Relaxed structures: amorphous SiO2/HfO2 with an oxide layer of 75% Yb and 25% B

Each slab has the added oxide between SiO2 below and HfO2 above. Learned potentials melted, quenched and relaxed it. DFT then relaxed only its middle, for up to 12 steps.

A slab (B2Hf24O108Si24Yb6), relaxed in r2SCAN:
164
Lattice="10.5 0 0 0 10.5 0 0 0 29" pbc="T T F"
O 4.651 5.591 5.33
O 7.371 4.934 5.358
O 6.246 7.569 5.544
O 1.428 1.684 5.605
O 9.384 2.866 5.6
O 2.756 3.813 5.566
Si 6.162 5.963 5.847
O 9.777 0.232 5.869
O 4.251 1.66 6.032
Si 3.29 5.213 6.148
Si 10.389 1.69 6.173
O 6.855 2.518 6.209
Si 8.045 3.649 6.186
O 2.093 6.323 6.161
O 6.211 10.37 6.17
Si 2.782 2.344 6.254
O 8.3 8.687 6.318
O 0.492 8.458 6.508
Si 6.706 8.83 6.49
Si 5.757 1.38 6.645
Si 9.676 9.382 6.753
Si 1.117 7.121 7.199
O 6.214 5.723 7.452
O 8.59 4.231 7.626
O 3.717 4.89 7.679
O 10.267 6.33 7.685
O 10.495 1.789 7.805
O 2.528 2.356 7.872
O 6.161 8.542 7.987
O 5.701 1.542 8.258
O 9.468 9.701 8.324
O 0.676 4.146 8.49
Si 9.78 4.975 8.451
Si 5.046 5.304 8.484
O 2.06 7.514 8.47
Si 1.121 2.605 8.646
O 5.622 4.045 9.284
O 4.736 6.66 9.276
Si 6.006 7.682 9.359
Si 5.693 2.466 9.609
O 7.197 6.644 9.748
Si 9.805 9.457 9.861
O 9.397 5.312 9.978
Si 1.81 8.06 10.008
O 0.896 9.415 9.996
O 1.296 2.266 10.214
O 9.234 8.015 10.229
O 3.226 8.649 10.45
O 4.388 2.211 10.549
O 6.964 2.29 10.647
Si 8.578 6.615 10.552
O 5.756 8.535 10.705
O 9.109 0.049 10.834
O 1.207 6.99 11.042
O 2.295 4.541 11.381
Si 4.342 8.262 11.514
Si 1.665 2.997 11.604
O 4.176 6.662 11.954
Si 4.317 2.551 12.146
O 8.685 6.301 12.12
B 8.783 10.432 12.163
Si 7.09 2.228 12.286
O 0.334 3.369 12.428
Si 3.391 5.335 12.42
Yb 0.411 5.644 12.393
O 2.768 2.181 12.499
O 4.512 4.145 12.556
O 8.219 1.11 12.724
O 5.59 1.823 12.829
O 4.329 9.223 12.757
O 8.998 9.369 12.94
O 7.681 3.5 13.097
O 2.378 5.655 13.658
Yb 7.659 5.618 13.867
Yb 9.643 2.526 14.005
O 0.317 0.624 14.141
O 9.682 4.924 14.269
O 1.31 7.987 14.498
Yb 5.183 9.06 14.543
Hf 10.251 9.132 14.523
O 6.105 7.032 14.583
O 9.246 7.132 14.892
B 9.975 5.997 15.136
O 6.449 0.173 15.176
Hf 2.405 6.679 15.636
O 3.872 0.288 15.691
O 3.796 8.074 15.765
Yb 1.48 1.104 15.894
O 6.973 5.091 15.944
O 4.261 5.499 15.88
O 10.266 2.664 16.008
O 0.507 5.794 15.999
Si 5.743 6.219 15.985
Si 5.345 0.871 16.111
O 2.352 3.015 16.204
O 5.345 2.461 16.412
O 10.307 9.813 16.366
O 5.975 7.327 17.246
Hf 3.866 3.67 17.272
Hf 0.558 3.966 17.354
O 1.886 7.738 17.505
O 2.318 5.125 17.622
Yb 3.683 9.101 17.647
O 5.607 10.403 17.558
O 9.176 4.851 17.747
O 2.013 10.426 17.658
Hf 7.326 4.002 17.847
O 5.502 4.772 17.975
O 9.024 8.09 17.978
Hf 0.403 9.018 18.145
Hf 7.214 8.781 18.237
O 1.029 2.48 18.536
O 7.002 2.282 18.638
O 3.891 2.236 18.743
O 3.924 7.519 19.108
Hf 2.127 1.091 19.332
Hf 5.605 1.076 19.311
Hf 5.441 6.247 19.333
Hf 2.144 6.345 19.264
Hf 9.229 6.315 19.295
O 0.397 7.498 19.53
O 0.411 5.044 19.604
O 7.426 4.973 19.635
O 7.166 7.435 19.58
O 7.092 10.135 19.657
O 0.552 10.249 19.703
O 3.862 10.323 19.691
O 3.782 5.075 19.816
O 2.107 0.925 21.371
O 5.602 0.923 21.365
O 9.111 0.927 21.363
O 2.108 6.174 21.367
O 5.605 6.175 21.367
O 9.108 6.177 21.365
O 2.106 3.652 21.561
O 5.603 3.653 21.556
O 9.104 3.655 21.558
O 2.108 8.9 21.559
O 5.604 8.903 21.563
O 9.107 8.906 21.559
Hf 7.355 10.02 21.85
Hf 0.355 4.771 21.85
Hf 3.854 4.772 21.852
Hf 7.354 4.772 21.85
Hf 0.359 10.023 21.852
Hf 3.855 10.021 21.856
Hf 5.603 2.186 22.946
Hf 9.105 2.185 22.945
Hf 9.107 7.438 22.947
Hf 2.105 2.187 22.952
Hf 2.106 7.436 22.95
Hf 5.605 7.435 22.951
O 0.355 0.897 23.322
O 3.856 0.898 23.325
O 7.356 0.896 23.316
O 0.356 6.148 23.319
O 3.855 6.147 23.322
O 7.357 6.147 23.319
O 0.353 3.338 23.376
O 3.855 3.339 23.378
O 7.352 3.336 23.372
O 0.356 8.59 23.377
O 3.854 8.588 23.383
O 7.356 8.588 23.376

A slab (B2Hf24O108Si24Yb6), relaxed in r2SCAN:
164
Lattice="10.5 0 0 0 10.5 0 0 0 29" pbc="T T F"
O 0.847 8.879 5.166
O 0.932 1.259 5.382
O 0.265 6.257 5.493
O 2.784 7.264 5.508
Si 1.23 7.497 5.936
Si 0.783 10.255 6.017
O 1.045 3.868 6.087
O 5.348 8.243 6.118
O 8.918 4.305 6.155
O 4.71 5.647 6.246
Si 10.377 4.962 6.4
Si 4.135 7.156 6.365
Si 1.398 2.364 6.511
O 9.794 10.191 6.614
O 8.168 1.87 6.737
O 2.973 2.084 6.812
O 4.761 0.127 6.903
O 6.418 3.913 6.933
O 2.071 10.156 7.035
Si 7.937 3.423 7.11
O 7.31 9.97 7.118
Si 5.804 9.42 7.187
Si 8.584 0.428 7.361
Si 3.33 0.616 7.442
Si 5.347 4.935 7.562
O 1.03 7.616 7.566
O 0.608 2.029 7.892
O 3.703 7.353 7.924
O 10.328 5.417 7.962
O 4.253 4.157 8.471
O 5.888 6.121 8.584
O 8.192 3.64 8.684
Si 0.256 6.779 8.731
O 5.713 8.797 8.69
O 9.165 0.664 8.882
O 3.46 0.611 9.049
Si 4.938 7.411 8.981
Si 10.37 1.685 9.292
O 9.467 7.451 9.427
O 1.471 6.5 9.887
Si 4.013 3.628 10.002
O 0.948 0.81 10.084
Si 2.504 1.126 10.225
O 2.691 2.716 10.223
O 10.03 3.002 10.19
Si 8.597 3.788 10.234
O 4.104 7.401 10.37
O 5.239 2.657 10.506
O 8.466 5.37 10.672
O 3.625 4.956 10.81
Si 2.856 6.398 10.817
Si 8.63 6.997 10.758
O 7.384 8.053 11.002
O 6.723 0.309 11.056
O 7.673 2.888 11.206
Si 6.401 1.913 11.414
O 2.919 0.27 11.561
O 0.933 9.375 11.707
Si 7.308 9.489 11.897
O 9.589 7.298 12.056
O 8.872 9.761 12.308
B 1.915 10.08 12.32
O 2.588 6.703 12.381
Si 10.168 8.799 12.553
O 5.927 1.807 12.95
O 6.364 9.319 13.218
Yb 4.378 0.008 13.372
O 0.792 2.35 13.611
O 2.204 10.123 13.624
O 2.279 4.442 13.737
O 10.12 4.881 13.722
Si 2.946 5.916 13.813
O 4.575 5.729 13.947
O 0.135 8.394 14.002
Si 0.775 3.873 14.111
O 7.243 5.859 14.293
Yb 9.234 6.591 14.321
O 3.896 1.574 14.658
O 4.259 9.093 14.902
Yb 5.767 2.248 15.004
Si 5.818 5.684 15
O 2.325 6.739 15.014
Yb 1.87 1.669 15.27
O 8.249 8.561 15.327
Yb 1.967 8.726 15.333
Hf 6.208 8.923 15.434
O 6.195 0.376 15.837
O 0.786 3.629 15.788
O 5.691 4.233 15.831
O 0.826 0.007 15.95
O 5.726 6.946 16.062
O 10.067 7.43 16.236
B 9.181 8.49 16.309
O 6.718 8.844 17.544
O 9.29 9.26 17.478
O 1.662 1.915 17.555
O 4.271 2.077 17.616
O 1.576 5.438 17.733
O 1.502 8.731 17.673
O 9.663 1.927 17.777
Hf 0.426 3.675 17.777
O 9.585 5.337 17.802
O 4.213 5.534 17.827
Hf 0.415 0.227 17.869
Hf 5.348 3.815 17.918
O 4.263 8.862 17.851
Yb 5.564 0.286 18.011
Hf 0.444 6.996 18.086
O 6.822 2.439 18.17
Hf 5.539 7.17 18.176
O 6.702 5.24 18.307
Hf 2.948 1.917 19.218
Hf 8.12 9.019 19.223
Hf 8.354 1.842 19.281
Hf 2.887 5.418 19.316
Hf 8.328 5.571 19.322
Hf 2.9 8.913 19.282
O 1.803 0.173 19.353
O 1.738 3.625 19.41
O 7.097 0.185 19.451
O 7.081 7.319 19.527
O 1.803 7.151 19.612
O 9.586 7.266 19.63
O 9.599 0.114 19.685
O 4.252 0.27 19.75
O 4.327 3.699 19.724
O 9.252 3.697 19.746
O 4.301 7.172 19.801
O 3.127 1.958 21.393
O 8.374 1.957 21.389
O 3.122 5.45 21.395
O 8.371 5.45 21.397
O 3.125 8.949 21.396
O 8.373 8.947 21.395
O 0.399 1.953 21.59
O 5.651 1.952 21.585
O 0.397 5.452 21.598
O 5.648 5.451 21.592
O 0.399 8.949 21.593
O 5.649 8.95 21.59
Hf 4.537 0.202 21.879
Hf 9.787 0.202 21.877
Hf 4.534 3.701 21.878
Hf 9.784 3.701 21.882
Hf 4.534 7.199 21.879
Hf 9.784 7.201 21.885
Hf 1.872 1.952 22.977
Hf 7.121 1.952 22.974
Hf 1.87 5.45 22.982
Hf 7.119 5.45 22.98
Hf 1.87 8.95 22.98
Hf 7.119 8.95 22.978
O 3.165 0.203 23.349
O 8.413 0.204 23.344
O 0.724 0.202 23.403
O 5.974 0.203 23.403
O 0.722 3.7 23.409
O 3.162 3.701 23.351
O 5.972 3.7 23.403
O 8.413 3.7 23.354
O 0.722 7.203 23.413
O 3.162 7.2 23.35
O 5.971 7.202 23.406
O 8.412 7.201 23.355
